Relaxed point defects in CuHg2AlSe4 (I-4)

Each is one defect in a periodic cell, named by the atoms that it adds and removes. Nearby atoms may have rearranged, and its site needn't be the most stable one. Unless it was free, the lattice is the bulk crystal's, which may come from another functional.

One Se vacancy (Al6Cu6Hg12Se23, charge +2), relaxed in r2SCAN:
47
Lattice="2.9578 -8.8735 -5.7653 2.9578 8.8735 -5.7653 8.8735 -2.9578 5.7653" pbc="T T T"
Hg 5.959 -2.913 -8.574
Se 4.19 -1.5 -7.173
Se 10.084 -1.427 -7.187
Se 7.629 1.524 -7.243
Se 4.211 4.46 -7.188
Se 7.662 -4.484 -7.146
Hg 5.963 0.022 -5.928
Hg 5.826 -5.944 -5.765
Cu 8.882 -2.918 -5.76
Cu 3.045 2.942 -5.763
Cu 2.964 -2.972 -5.732
Se 7.345 -1.704 -4.368
Se 7.414 4.232 -4.371
Se 7.366 -7.594 -4.323
Se 4.464 -4.185 -4.322
Se 10.346 -4.178 -4.315
Se 13.294 -1.719 -4.337
Se 4.439 1.607 -4.335
Se 10.321 1.731 -4.334
Se 4.431 7.632 -4.346
Al 5.549 3.352 -3.29
Hg 9.224 -0.348 -3.216
Al 5.891 -8.852 -2.897
Hg 2.924 -5.884 -2.937
Hg 8.889 -5.94 -2.865
Al 5.942 -2.969 -2.87
Al 11.866 -2.962 -2.856
Al 11.817 2.937 -2.86
Hg 2.828 -0.018 -2.837
Se 4.713 -1.414 -1.512
Se 10.543 4.46 -1.5
Se 10.604 -7.379 -1.423
Se 7.167 -4.441 -1.441
Se 10.644 -1.526 -1.366
Se 1.191 1.483 -1.415
Hg 2.988 -2.863 -0.09
Hg 8.896 -8.855 -0.021
Cu 5.915 -5.917 -0.041
Hg 8.883 -3.042 -0.01
Cu 11.784 5.883 -0.013
Cu 5.607 -0.387 0.373
Hg 9.249 3.21 0.398
Se 7.484 -1.259 1.413
Se 10.338 -4.717 1.45
Se 10.429 1.183 1.475
Hg 5.865 -2.835 2.883
Al 8.862 0.023 2.906

One Se vacancy (Al6Cu6Hg12Se23, charge -2), loosely relaxed in r2SCAN:
47
Lattice="2.9578 -8.8735 -5.7653 2.9578 8.8735 -5.7653 8.8735 -2.9578 5.7653" pbc="T T T"
Hg 5.907 -3.134 -8.724
Al 8.937 -0.005 -8.58
Hg 5.953 2.915 -8.59
Se 7.788 -4.517 -7.256
Se 4.209 -1.514 -7.236
Se 10.224 -1.484 -7.195
Se 4.266 4.489 -7.178
Se 7.684 1.434 -7.113
Hg 5.995 -5.889 -5.83
Cu 9.002 -3.014 -5.768
Cu 2.991 -2.987 -5.748
Hg 5.799 -0.047 -5.742
Cu 8.975 2.918 -5.668
Hg 11.786 0.044 -5.586
Se 7.409 -1.833 -4.4
Se 4.455 1.878 -4.382
Se 7.432 -7.592 -4.255
Se 4.477 -4.253 -4.305
Se 10.502 -4.16 -4.297
Se 13.363 -1.73 -4.297
Se 7.497 4.273 -4.321
Se 4.488 7.641 -4.26
Se 10.38 1.701 -4.152
Hg 7.559 0.66 -3.121
Hg 3.032 0.096 -3.001
Hg 9.068 -5.821 -2.886
Al 5.992 -3.003 -2.9
Al 6.207 2.841 -2.856
Al 11.825 -2.879 -2.803
Se 10.558 -1.289 -1.587
Se 4.754 -1.447 -1.491
Se 10.61 -7.462 -1.388
Se 7.199 -4.463 -1.415
Se 1.293 1.497 -1.442
Se 10.622 4.313 -1.294
Hg 7.936 2.595 -0.616
Hg 9.058 -2.912 -0.248
Hg 3.002 -2.912 0.024
Cu 0.051 -0.025 0.002
Cu 11.717 0.093 -0.009
Cu 5.709 -0.352 0.371
Se 10.167 1.377 1.314
Se 10.401 -4.635 1.423
Se 7.551 -1.313 1.44
Al 8.921 -5.841 2.904
Al 8.948 0.049 2.869
Hg 6.148 -3.02 2.992

One Se vacancy (Al6Cu6Hg12Se23, charge -1, atomic moments summing to 0.6 μB), relaxed in r2SCAN:
47
Lattice="2.9578 -8.8735 -5.7653 2.9578 8.8735 -5.7653 8.8735 -2.9578 5.7653" pbc="T T T"
Hg 5.977 -3.06 -8.604
Se 4.207 4.473 -7.255
Se 7.823 -4.541 -7.178
Se 4.241 -1.488 -7.222
Se 10.136 -1.478 -7.189
Se 7.648 1.462 -7.186
Hg 5.962 -5.932 -5.831
Cu 3.004 -2.98 -5.78
Hg 6.009 -0.152 -5.714
Cu 8.934 2.923 -5.734
Cu 8.919 -2.922 -5.638
Hg 11.726 0.064 -5.63
Se 4.419 1.728 -4.503
Se 10.488 -4.256 -4.387
Se 7.407 4.283 -4.426
Se 7.427 -7.619 -4.284
Se 4.533 -4.194 -4.344
Se 13.327 -1.707 -4.344
Se 4.459 7.615 -4.291
Se 10.266 1.685 -4.179
Se 7.562 -1.584 -4.143
Al 5.91 2.964 -3.11
Hg 2.976 0.058 -2.963
Al 5.941 -8.872 -2.858
Hg 2.998 -5.915 -2.905
Hg 9.011 -5.855 -2.882
Al 6.032 -2.94 -2.916
Al 11.845 -2.937 -2.878
Hg 7.625 1.066 -2.472
Se 10.506 -1.362 -1.694
Se 4.74 -1.434 -1.506
Se 10.602 -7.464 -1.396
Se 7.192 -4.453 -1.442
Se 1.263 1.434 -1.404
Se 10.584 4.373 -1.403
Hg 9.071 -2.945 -0.236
Cu 11.744 -0.036 -0.157
Hg 8.672 2.527 -0.225
Hg 2.932 -2.883 -0.105
Cu 11.815 5.858 0.017
Cu 5.721 -0.365 0.347
Se 10.384 -4.666 1.395
Se 7.546 -1.333 1.428
Se 10.421 1.17 1.482
Al 8.858 -5.872 2.824
Hg 5.981 -2.97 2.934
Al 8.917 -0.02 2.914

One Al vacancy (Al5Cu6Hg12Se24, charge -3), loosely relaxed in r2SCAN:
47
Lattice="2.9578 -8.8735 -5.7653 2.9578 8.8735 -5.7653 8.8735 -2.9578 5.7653" pbc="T T T"
Hg 5.901 2.942 -8.576
Hg 6.063 -2.992 -8.452
Se 4.196 -1.462 -7.225
Se 10.123 -1.494 -7.235
Se 7.643 1.447 -7.181
Se 4.187 4.461 -7.173
Hg 6.007 -5.768 -5.899
Cu 2.965 -2.954 -5.766
Cu 8.774 -2.986 -5.831
Hg 11.763 0.01 -5.776
Cu 2.963 8.844 -5.757
Cu 2.994 2.884 -5.706
Cu 8.82 3.04 -5.719
Hg 5.757 0.099 -5.63
Se 7.373 -7.643 -4.353
Se 10.381 -4.188 -4.386
Se 4.427 -4.213 -4.302
Se 7.367 -1.71 -4.348
Se 13.293 -1.714 -4.336
Se 10.336 1.715 -4.304
Se 7.301 4.079 -4.255
Se 4.475 7.617 -4.338
Se 4.524 1.854 -4.239
Hg 3.004 0.144 -3.083
Hg 8.868 -5.897 -2.975
Al 5.917 -8.872 -2.887
Al 11.815 -2.974 -2.906
Al 5.901 -2.923 -2.889
Al 11.816 2.95 -2.864
Hg 8.705 0.037 -2.696
Se 7.152 -4.423 -1.459
Se 10.602 -1.479 -1.463
Se 4.657 -1.448 -1.473
Se 7.04 1.565 -1.498
Se 4.8 4.348 -1.523
Se 10.576 -7.398 -1.446
Se 1.243 1.491 -1.405
Se 10.575 4.405 -1.423
Hg 8.818 2.752 -0.092
Hg 8.877 -2.945 -0.022
Cu 6.006 0.032 -0.043
Hg 3.14 -3.039 0.078
Se 10.332 -4.678 1.448
Se 7.421 -1.24 1.463
Se 10.381 1.253 1.494
Hg 5.874 -3.1 2.674
Al 8.908 0.002 2.906

One Al vacancy (Al5Cu6Hg12Se24, charge -2, atomic moments summing to 0.8 μB), loosely relaxed in r2SCAN:
47
Lattice="2.9578 -8.8735 -5.7653 2.9578 8.8735 -5.7653 8.8735 -2.9578 5.7653" pbc="T T T"
Al 8.867 -0.002 -8.644
Hg 5.902 2.946 -8.571
Hg 6.066 -2.978 -8.468
Se 7.762 -4.5 -7.261
Se 4.199 -1.469 -7.218
Se 10.126 -1.501 -7.237
Se 7.637 1.449 -7.171
Se 4.187 4.463 -7.166
Hg 6.005 -5.77 -5.904
Cu 2.961 -2.952 -5.757
Cu 8.799 -2.977 -5.799
Hg 11.774 0.001 -5.788
Cu 2.967 8.843 -5.754
Cu 2.984 2.888 -5.704
Cu 8.815 3.049 -5.711
Hg 5.744 0.114 -5.646
Se 10.39 -4.195 -4.374
Se 7.358 -1.703 -4.356
Se 7.361 -7.644 -4.347
Se 4.425 -4.223 -4.311
Se 13.304 -1.709 -4.334
Se 10.333 1.713 -4.316
Se 4.477 7.608 -4.346
Se 4.508 1.856 -4.23
Se 7.297 4.074 -4.235
Hg 2.985 0.137 -3.079
Hg 8.868 -5.906 -2.969
Al 11.831 -2.97 -2.907
Al 5.897 -2.932 -2.895
Al 11.814 2.949 -2.865
Hg 8.731 0.04 -2.744
Se 7.15 -4.43 -1.464
Se 10.599 -1.481 -1.461
Se 4.651 -1.446 -1.483
Se 7.048 1.528 -1.476
Se 10.578 -7.394 -1.448
Se 1.245 1.489 -1.406
Se 10.575 4.415 -1.426
Hg 8.826 2.775 -0.11
Hg 8.872 -2.957 -0.031
Cu 5.984 0.02 -0.023
Hg 3.156 -3.041 0.074
Se 10.325 -4.68 1.443
Se 7.427 -1.237 1.454
Se 10.388 1.26 1.488
Hg 5.877 -3.095 2.67
Al 8.908 0.006 2.906

One interstitial Se atom (Al6Cu6Hg12Se25, charge -2), loosely relaxed in r2SCAN:
49
Lattice="2.9578 -8.8735 -5.7653 2.9578 8.8735 -5.7653 8.8735 -2.9578 5.7653" pbc="T T T"
Cu 5.87 -0.144 -11.346
Se 7.425 -1.302 -9.926
Hg 5.867 -3.62 -8.503
Se 7.739 1.606 -7.344
Se 10.138 -1.402 -7.187
Se 4.207 4.473 -7.182
Se 7.717 -4.495 -7.032
Se 3.651 -0.797 -6.373
Hg 6.013 0.046 -6.308
Cu 3.243 2.684 -5.934
Hg 5.837 -6.093 -5.791
Cu 2.977 -2.984 -5.791
Cu 8.696 -2.654 -5.767
Se 4.492 -4.195 -4.398
Se 10.08 -3.94 -4.388
Se 7.165 -1.534 -4.38
Se 10.333 1.728 -4.364
Se 7.468 -7.613 -4.331
Se 13.257 -1.714 -4.281
Se 4.672 1.693 -4.262
Se 7.352 4.208 -4.335
Se 12.821 -5.184 -3.474
Hg 2.911 0.063 -3.115
Hg 2.871 -5.807 -3.034
Hg 8.952 -5.788 -2.968
Hg 8.796 0.016 -2.971
Al 5.991 -8.863 -2.938
Al 5.895 -2.915 -2.896
Al 11.773 -3.087 -2.839
Al 5.977 2.987 -2.802
Al 11.733 2.951 -2.834
Hg 8.83 5.802 -2.8
Se 10.496 -1.383 -1.601
Se 10.642 -7.402 -1.514
Se 7.147 -4.363 -1.454
Se 4.606 -1.465 -1.497
Se 7.18 1.478 -1.37
Se 10.536 4.374 -1.373
Se 1.162 1.287 -1.349
Hg 8.97 -8.818 -0.008
Cu 5.932 -5.842 -0.004
Hg 2.925 -2.835 0.036
Hg 8.911 -2.841 -0.034
Cu 5.891 -0.066 -0.023
Hg 8.911 2.65 0.148
Se 10.409 0.495 1.352
Se 10.202 -4.749 1.453
Se 7.267 -1.353 1.485
Al 8.843 -0.202 2.906

One interstitial Se atom (Al6Cu6Hg12Se25, charge -1, atomic moments summing to 0.7 μB), loosely relaxed in r2SCAN:
49
Lattice="2.9578 -8.8735 -5.7653 2.9578 8.8735 -5.7653 8.8735 -2.9578 5.7653" pbc="T T T"
Se 7.667 1.521 -7.326
Se 10.102 -1.461 -7.248
Se 4.17 4.387 -7.226
Se 7.66 -4.492 -7.127
Se 3.723 -0.784 -6.341
Hg 6.129 0.022 -5.874
Cu 3.101 2.678 -5.911
Hg 5.824 -6.002 -5.817
Cu 8.772 -2.825 -5.827
Hg 11.827 -0.018 -5.759
Se 4.543 7.641 -4.462
Se 7.402 -7.615 -4.365
Se 4.438 -4.2 -4.381
Se 10.132 -4.071 -4.387
Se 10.296 1.68 -4.35
Se 7.367 4.197 -4.356
Se 13.242 -1.794 -4.318
Se 7.363 -1.67 -4.303
Se 4.574 1.726 -4.266
Hg 2.898 0.012 -3.068
Hg 3.35 5.649 -3.127
Al 5.948 -8.883 -2.953
Hg 2.885 -5.922 -3.024
Hg 8.875 -5.878 -2.905
Se 12.803 -5.317 -2.866
Al 5.9 -2.956 -2.913
Hg 8.873 5.853 -2.885
Al 11.799 -3.097 -2.846
Hg 8.762 0.104 -2.781
Al 11.698 2.905 -2.831
Al 5.969 2.984 -2.826
Se 10.467 -1.454 -1.593
Se 4.666 -1.446 -1.528
Se 1.177 1.396 -1.451
Se 10.553 -7.447 -1.441
Se 7.118 -4.413 -1.444
Se 10.486 4.35 -1.373
Se 7.166 1.575 -1.324
Hg 3.015 -2.994 -0.172
Cu 5.898 -5.921 -0.024
Cu 11.779 -5.926 0.019
Hg 8.872 -2.907 -0.033
Cu 5.9 -0.014 -0.034
Cu 11.757 5.854 0.002
Hg 8.902 2.916 0.33
Se 10.403 0.814 1.273
Se 7.328 -1.28 1.439
Se 10.168 -4.746 1.488
Al 8.865 -0.061 2.851

One interstitial Hg atom (Al6Cu6Hg13Se24, charge +2), relaxed in r2SCAN:
49
Lattice="2.9578 -8.8735 -5.7653 2.9578 8.8735 -5.7653 8.8735 -2.9578 5.7653" pbc="T T T"
Cu 5.911 0.031 -11.473
Hg 6.166 -2.969 -8.597
Al 8.861 -0.005 -8.614
Se 10.123 -1.491 -7.216
Se 7.64 1.532 -7.243
Se 4.229 4.503 -7.208
Se 7.605 -4.559 -7.102
Se 4.314 -1.289 -7.149
Cu 8.762 -2.899 -5.892
Cu 3.107 2.924 -5.863
Hg 5.812 -6.007 -5.673
Hg 6.117 0.176 -5.574
Hg 11.605 -0.109 -5.509
Se 4.439 -4.148 -4.404
Se 7.378 -7.704 -4.347
Se 10.32 -4.073 -4.3
Se 7.426 -1.729 -4.313
Se 13.333 -1.664 -4.305
Se 4.408 1.712 -4.29
Se 10.291 1.8 -4.307
Se 7.354 4.194 -4.318
Se 4.448 7.648 -4.332
Hg 11.83 -5.917 -3.164
Hg 2.976 -5.813 -2.918
Al 5.906 -2.958 -2.907
Hg 2.937 -0.108 -2.931
Hg 8.872 0.019 -2.882
Al 5.886 2.966 -2.877
Hg 8.613 -5.971 -2.818
Al 11.839 -2.818 -2.832
Se 4.687 -1.49 -1.459
Se 10.667 4.511 -1.461
Se 10.493 -7.602 -1.395
Se 7.138 -4.366 -1.395
Se 10.558 -1.409 -1.395
Se 1.28 1.375 -1.427
Se 7.067 1.421 -1.432
Hg 8.86 2.989 -0.506
Cu 11.853 -5.933 -0.229
Cu 5.878 -5.865 -0.03
Hg 8.931 -2.968 0.037
Hg 2.988 -2.923 -0.001
Cu 5.906 -0.077 0.027
Se 10.381 -4.746 1.344
Se 7.41 -1.292 1.418
Se 10.394 1.121 1.459
Hg 5.898 -2.962 2.817
Al 8.907 -5.896 2.855
Al 8.888 -0.153 2.918

One interstitial Hg atom (Al6Cu6Hg13Se24, charge +1, atomic moments summing to 0.7 μB), relaxed in r2SCAN:
49
Lattice="2.9578 -8.8735 -5.7653 2.9578 8.8735 -5.7653 8.8735 -2.9578 5.7653" pbc="T T T"
Cu 5.907 0.002 -11.499
Hg 6.029 -2.978 -8.647
Se 7.587 -4.504 -7.153
Se 10.105 -1.464 -7.242
Se 7.647 1.522 -7.232
Se 4.242 4.486 -7.23
Se 4.322 -1.286 -7.099
Cu 8.727 -2.851 -5.916
Cu 3.114 2.895 -5.895
Hg 5.851 -5.978 -5.698
Hg 6.085 0.158 -5.555
Hg 11.65 -0.114 -5.536
Se 4.446 -4.156 -4.385
Se 10.215 -3.966 -4.387
Se 7.398 -7.67 -4.345
Se 7.423 -1.719 -4.288
Se 13.33 -1.72 -4.301
Se 4.41 1.73 -4.284
Se 10.297 1.772 -4.299
Se 7.363 4.197 -4.323
Se 4.441 7.645 -4.328
Hg 11.804 -5.93 -3.153
Al 5.905 -8.852 -2.876
Hg 2.985 -5.862 -2.923
Hg 8.733 -5.9 -2.886
Al 5.912 -2.963 -2.892
Al 11.824 -2.9 -2.862
Hg 2.939 -0.081 -2.919
Hg 8.885 0.011 -2.85
Al 5.89 2.979 -2.873
Se 4.688 -1.49 -1.451
Se 10.631 4.475 -1.462
Se 7.148 -4.394 -1.403
Se 10.582 -1.463 -1.418
Se 1.277 1.394 -1.416
Se 7.098 1.458 -1.432
Se 10.49 -7.634 -1.344
Hg 8.84 3.007 -0.289
Cu 11.846 -5.943 -0.205
Cu 5.894 -5.882 -0.015
Hg 8.911 -2.964 0.031
Hg 2.976 -2.921 0.012
Cu 5.918 -0.052 0.014
Se 10.373 -4.735 1.366
Se 7.415 -1.273 1.426
Se 10.482 1.02 1.408
Hg 5.895 -2.95 2.839
Al 8.895 -5.905 2.859
Al 8.914 -0.117 2.908

One interstitial Al atom (Al7Cu6Hg12Se24, charge +3), relaxed in r2SCAN:
49
Lattice="2.9578 -8.8735 -5.7653 2.9578 8.8735 -5.7653 8.8735 -2.9578 5.7653" pbc="T T T"
Hg 6.495 -3.005 -8.594
Al 8.856 -0.028 -8.601
Se 4.312 -1.441 -7.305
Se 7.604 1.515 -7.258
Se 10.122 -1.531 -7.204
Se 4.183 4.523 -7.189
Se 7.653 -4.657 -7.03
Cu 8.856 -3.012 -5.831
Cu 3.045 3.01 -5.79
Cu 8.779 3.005 -5.807
Hg 5.737 -6.036 -5.657
Cu 14.759 -2.909 -5.74
Hg 11.512 -0.129 -5.457
Hg 6.188 0.192 -5.483
Se 7.354 -7.746 -4.376
Se 4.427 -4.159 -4.378
Se 4.453 7.682 -4.38
Se 7.468 -1.783 -4.337
Se 13.326 -1.631 -4.335
Se 4.389 1.72 -4.324
Se 10.27 1.824 -4.33
Se 7.326 4.208 -4.327
Se 10.505 -4.358 -4.172
Hg 8.372 -5.934 -2.859
Al 11.858 -5.911 -2.884
Hg 2.922 -5.784 -2.877
Al 5.894 -2.932 -2.914
Hg 2.929 -0.087 -2.949
Hg 8.901 -0.013 -2.897
Al 5.903 2.928 -2.889
Al 11.875 -2.814 -2.842
Se 10.512 -7.425 -1.558
Se 4.677 -1.458 -1.48
Se 1.246 1.402 -1.474
Se 7.095 1.386 -1.459
Se 10.666 4.53 -1.496
Se 7.09 -4.317 -1.353
Se 10.604 -1.397 -1.394
Hg 8.892 2.96 -0.579
Cu 11.863 -5.929 -0.173
Hg 3 -2.92 -0.056
Hg 8.974 -2.961 0.007
Cu 5.919 -0.078 0.011
Se 10.384 -4.737 1.342
Se 7.42 -1.297 1.385
Se 10.252 1.421 1.584
Al 8.9 -5.888 2.835
Hg 5.898 -2.958 2.786
Al 8.858 -0.122 2.875

Se in place of one Cu atom (Al6Cu5Hg12Se25, charge +3), relaxed in r2SCAN:
48
Lattice="2.9578 -8.8735 -5.7653 2.9578 8.8735 -5.7653 8.8735 -2.9578 5.7653" pbc="T T T"
Hg 5.738 -3.118 -8.485
Se 7.646 -4.433 -7.204
Se 10.046 -1.478 -7.201
Se 4.213 -1.448 -7.177
Se 7.618 1.484 -7.172
Se 4.171 4.406 -7.195
Cu 8.857 -2.97 -5.755
Cu 8.894 2.946 -5.754
Hg 5.933 0.002 -5.709
Hg 6.063 -5.804 -5.557
Se 7.421 -7.662 -4.317
Se 10.347 -4.192 -4.344
Se 4.441 -4.138 -4.345
Se 7.402 -1.722 -4.336
Se 13.198 -1.547 -4.277
Se 4.445 1.726 -4.332
Se 10.343 1.742 -4.289
Se 7.398 4.173 -4.327
Se 4.505 7.445 -4.232
Hg 3.109 -0.152 -3.039
Al 5.909 -8.808 -2.862
Hg 8.844 -5.875 -2.871
Al 11.81 -3.011 -2.869
Al 5.946 -2.941 -2.876
Hg 8.862 -0.025 -2.902
Al 5.916 2.946 -2.866
Hg 3.093 -5.803 -2.796
Se 10.621 -1.477 -1.478
Se 1.402 1.578 -1.513
Se 10.459 4.364 -1.506
Se 10.604 -7.363 -1.448
Se 7.14 -4.435 -1.426
Se 4.716 -1.478 -1.408
Se 7.169 1.467 -1.449
Hg 8.718 -8.695 -0.219
Hg 3.071 -3.1 -0.186
Hg 8.887 -2.951 -0.105
Cu 11.823 -5.883 -0.016
Se 0.021 -0.002 -0.004
Cu 5.955 0.011 0.002
Cu 11.829 -0.048 -0.011
Hg 8.749 2.826 0.176
Se 10.335 -4.657 1.399
Se 7.419 -1.272 1.401
Se 10.354 1.148 1.433
Hg 5.754 -2.808 2.704
Al 8.944 -5.934 2.851
Al 8.798 -0.001 2.87

Se in place of one Cu atom (Al6Cu5Hg12Se25, charge +1), loosely relaxed in r2SCAN:
48
Lattice="2.9578 -8.8735 -5.7653 2.9578 8.8735 -5.7653 8.8735 -2.9578 5.7653" pbc="T T T"
Hg 5.689 -3.184 -8.554
Se 7.675 -4.388 -7.254
Se 4.191 -1.475 -7.197
Se 10.154 -1.541 -7.246
Se 7.653 1.443 -7.158
Se 4.11 4.433 -7.172
Cu 8.916 -2.957 -5.758
Hg 6.049 -5.811 -5.698
Hg 5.916 -0.016 -5.747
Cu 8.868 2.964 -5.74
Se 3.366 -8.266 -5.183
Se 10.385 -4.253 -4.386
Se 7.393 -1.746 -4.354
Se 10.328 1.648 -4.382
Se 4.408 1.685 -4.355
Se 7.324 4.189 -4.385
Se 7.396 -7.638 -4.328
Se 4.452 -4.172 -4.346
Se 4.49 7.51 -4.157
Se 13.126 -1.426 -4.032
Hg 2.991 -0.182 -3.041
Hg 8.875 -5.886 -2.903
Al 5.94 -2.962 -2.885
Al 11.749 -3.026 -2.86
Hg 8.839 -0.016 -2.912
Al 5.884 2.936 -2.923
Al 11.757 2.9 -2.93
Hg 8.914 5.766 -2.927
Al 5.968 -8.858 -2.836
Hg 3.129 -5.724 -2.656
Se 1.467 1.628 -1.616
Se 10.61 -7.404 -1.471
Se 7.109 1.464 -1.473
Se 10.626 4.395 -1.495
Se 7.141 -4.455 -1.441
Se 4.691 -1.487 -1.44
Se 10.531 -1.525 -1.443
Hg 8.81 -8.834 -0.195
Hg 2.952 -3 -0.155
Hg 8.886 2.961 -0.198
Cu 11.827 -5.928 -0.024
Hg 8.828 -2.958 -0.003
Cu 11.787 -0.065 -0.016
Cu 5.905 0.004 0.002
Se 10.26 1.196 1.331
Se 10.284 -4.749 1.377
Se 7.343 -1.274 1.426
Al 8.816 -0.01 2.816

Se in place of one Al atom (Al5Cu6Hg12Se25, charge +1), relaxed in r2SCAN:
48
Lattice="2.9578 -8.8735 -5.7653 2.9578 8.8735 -5.7653 8.8735 -2.9578 5.7653" pbc="T T T"
Hg 5.894 -2.918 -8.681
Hg 5.896 2.947 -8.672
Al 8.88 -0.011 -8.636
Se 4.177 -1.485 -7.196
Se 10.125 -1.483 -7.204
Se 7.64 1.478 -7.222
Se 4.191 4.443 -7.216
Se 7.558 -4.329 -7.037
Hg 5.94 -0.021 -5.848
Hg 5.848 -5.951 -5.701
Cu 8.882 -2.906 -5.694
Se 4.365 1.659 -4.477
Se 7.49 4.304 -4.516
Se 7.38 -7.636 -4.313
Se 4.42 -4.184 -4.319
Se 10.376 -4.208 -4.327
Se 7.359 -1.695 -4.316
Se 13.304 -1.723 -4.341
Se 10.353 1.706 -4.332
Se 4.442 7.642 -4.329
Hg 8.903 -5.933 -2.898
Al 5.905 -2.961 -2.878
Al 11.845 -2.958 -2.887
Hg 2.938 -0.001 -2.908
Hg 8.878 0.002 -2.9
Al 11.82 2.954 -2.885
Se 5.937 2.997 -2.828
Se 7.18 -4.429 -1.473
Se 4.681 -1.463 -1.462
Se 10.575 -1.509 -1.458
Se 10.594 -7.404 -1.429
Se 1.247 1.475 -1.434
Se 10.591 4.432 -1.439
Se 7.214 1.345 -1.246
Cu 5.964 -5.916 -0.051
Hg 2.906 -2.895 -0.071
Cu 11.79 -0.013 -0.054
Hg 8.876 -8.878 -0.011
Cu 11.813 -5.914 0.006
Hg 8.879 -2.984 -0.009
Hg 8.934 2.964 0.031
Cu 5.887 -0.079 0.089
Se 10.334 -4.687 1.433
Se 7.445 -1.261 1.453
Se 10.378 1.228 1.46
Hg 5.928 -2.956 2.88
Al 8.888 0.007 2.903
Cu 8.872 -2.959 5.76

Cu in place of one Se atom (Al6Cu7Hg12Se23, charge -1), relaxed in r2SCAN:
48
Lattice="2.9578 -8.8735 -5.7653 2.9578 8.8735 -5.7653 8.8735 -2.9578 5.7653" pbc="T T T"
Se 7.392 -1.21 -9.997
Hg 5.935 -3.125 -8.633
Al 8.889 0.013 -8.548
Se 4.207 -1.5 -7.247
Se 10.136 -1.529 -7.193
Se 4.312 4.552 -7.215
Se 7.625 1.477 -7.141
Hg 11.894 -0.113 -5.803
Hg 6.002 -5.899 -5.736
Cu 8.944 -3.064 -5.721
Cu 3 -2.928 -5.724
Hg 5.901 -0.14 -5.727
Se 4.382 1.793 -4.564
Se 10.547 -4.261 -4.402
Se 10.557 1.795 -4.395
Se 7.442 4.304 -4.406
Se 4.544 -4.126 -4.292
Se 7.564 -1.666 -4.342
Se 13.378 -1.722 -4.29
Se 7.405 -7.551 -4.126
Hg 8.234 1.154 -3.312
Al 5.989 2.845 -3.118
Hg 2.957 0.158 -2.968
Hg 3.022 -5.868 -2.901
Al 11.813 -2.921 -2.872
Al 6.071 -2.831 -2.917
Hg 9.037 -5.716 -2.821
Hg 9.012 5.727 -2.658
Se 10.51 -1.296 -1.708
Cu 6.333 0.776 -1.737
Se 4.9 -1.204 -1.485
Se 4.851 4.275 -1.482
Se 10.646 -7.413 -1.385
Se 7.2 -4.328 -1.413
Se 1.287 1.457 -1.313
Se 10.511 4.167 -1.219
Hg 9.054 -2.79 -0.173
Cu 11.722 0.096 -0.193
Cu 5.977 -5.898 -0.007
Hg 7.817 1.898 0.035
Cu 11.778 5.806 -0.009
Hg 2.972 -2.8 0.074
Cu 5.954 -0.088 0.487
Se 10.391 -4.583 1.436
Se 10.302 1.23 1.422
Se 7.523 -1.416 1.634
Al 8.921 -5.783 2.931
Al 8.975 -0.017 2.964

Cu in place of one Se atom (Al6Cu7Hg12Se23, charge -3), loosely relaxed in r2SCAN:
48
Lattice="2.9578 -8.8735 -5.7653 2.9578 8.8735 -5.7653 8.8735 -2.9578 5.7653" pbc="T T T"
Hg 5.889 -2.983 -8.581
Al 8.903 -0.014 -8.604
Hg 5.913 2.979 -8.604
Se 10.176 -1.479 -7.193
Se 4.1 -1.407 -7.179
Se 7.67 1.467 -7.178
Se 4.257 4.543 -7.206
Hg 5.934 -0.112 -5.771
Hg 5.918 -5.923 -5.702
Cu 8.962 -3.033 -5.734
Cu 2.98 -2.946 -5.697
Hg 11.845 0.024 -5.698
Se 4.446 1.816 -4.601
Se 10.59 -4.225 -4.428
Se 7.464 4.273 -4.414
Se 4.508 -4.151 -4.26
Se 7.506 -1.72 -4.344
Se 13.366 -1.724 -4.306
Se 10.436 1.717 -4.276
Se 4.505 7.634 -4.314
Se 7.506 -7.582 -4.109
Al 6.048 2.807 -3.095
Hg 7.85 0.918 -3.009
Al 6.058 -2.902 -2.886
Al 11.767 -2.859 -2.876
Hg 3.112 0.191 -2.878
Hg 9.138 -5.675 -2.782
Hg 8.975 5.732 -2.683
Se 10.443 -1.266 -1.713
Se 4.905 -1.32 -1.452
Se 4.89 4.34 -1.523
Se 10.675 -7.442 -1.382
Se 7.231 -4.373 -1.403
Se 1.23 1.442 -1.363
Se 10.496 4.162 -1.258
Cu 5.466 2.127 -0.708
Cu 11.715 0.062 -0.167
Hg 3.105 -2.813 -0.089
Hg 9.124 -2.842 -0.114
Hg 7.982 1.811 -0.077
Cu 6.025 -5.93 0.022
Cu 11.776 5.773 -0.025
Cu 6.052 -0.044 0.246
Se 10.318 1.258 1.428
Se 10.407 -4.584 1.494
Se 7.49 -1.391 1.569
Al 8.884 -5.829 2.885
Al 8.954 -0.021 2.913

Cu in place of one Se atom (Al6Cu7Hg12Se23, charge -2, atomic moments summing to 0.6 μB), loosely relaxed in r2SCAN:
48
Lattice="2.9578 -8.8735 -5.7653 2.9578 8.8735 -5.7653 8.8735 -2.9578 5.7653" pbc="T T T"
Hg 5.838 -2.989 -8.66
Al 8.895 -0.025 -8.592
Hg 5.925 2.96 -8.623
Se 10.184 -1.488 -7.195
Se 4.143 -1.424 -7.19
Se 7.675 1.472 -7.172
Se 4.276 4.531 -7.21
Hg 5.95 -0.109 -5.765
Hg 5.896 -5.903 -5.699
Cu 8.981 -3.019 -5.725
Cu 2.982 -2.938 -5.71
Hg 11.831 0.032 -5.684
Se 4.435 1.792 -4.557
Se 10.591 -4.224 -4.415
Se 7.47 4.287 -4.43
Se 4.505 -4.144 -4.264
Se 7.524 -1.703 -4.325
Se 13.37 -1.723 -4.323
Se 10.423 1.715 -4.257
Se 4.492 7.62 -4.301
Se 7.476 -7.572 -4.125
Al 6.057 2.839 -3.113
Hg 7.824 0.931 -3.002
Al 6.062 -2.894 -2.886
Al 11.792 -2.863 -2.872
Hg 3.089 0.136 -2.913
Hg 9.128 -5.682 -2.8
Hg 8.993 5.739 -2.693
Se 10.461 -1.276 -1.701
Se 4.892 4.345 -1.519
Se 10.667 -7.437 -1.388
Se 7.234 -4.381 -1.406
Se 4.883 -1.32 -1.446
Se 1.267 1.424 -1.363
Se 10.5 4.174 -1.259
Cu 5.49 2.195 -0.673
Cu 11.739 0.046 -0.175
Hg 3.078 -2.821 -0.083
Hg 9.1 -2.833 -0.128
Cu 6.035 -5.932 0.024
Hg 7.969 1.834 -0.013
Cu 11.787 5.776 -0.024
Cu 6.033 -0.026 0.251
Se 10.321 1.208 1.417
Se 10.401 -4.59 1.474
Se 7.488 -1.385 1.566
Al 8.888 -5.83 2.892
Al 8.952 -0.039 2.933
